Relaxed point defects in Sc6Hf3C8 (P-31m)

Each is one defect in a periodic cell, named by the atoms that it adds and removes. Nearby atoms may have rearranged, and its site needn't be the most stable one. Unless it was free, the lattice is the bulk crystal's, which may come from another functional.

One interstitial He atom (C8HeHf3Sc6), relaxed in r2SCAN with the lattice free:
18
Lattice="5.7469 0 -0.0002 -8.6203 -4.977 0.0003 5.7471 0 -8.1593" pbc="T T T"
C 5.65 -3.318 -8.124
C 8.524 -1.659 -8.124
He 11.389 0 -8.131
Sc 1.731 -3.166 -6.683
Sc 4.605 -1.811 -6.683
Sc 7.741 0 -6.684
C 3.722 -3.34 -5.363
C 6.595 -1.637 -5.363
C 9.506 0 -5.364
Hf -0.097 -3.318 -4.044
Hf 2.776 -1.659 -4.044
Hf 5.65 0 -4.044
C 1.831 -3.34 -2.725
C 4.705 -1.637 -2.725
C 7.541 0 -2.725
Sc -1.925 -3.166 -1.405
Sc 0.949 -1.811 -1.405
Sc 3.559 0 -1.405
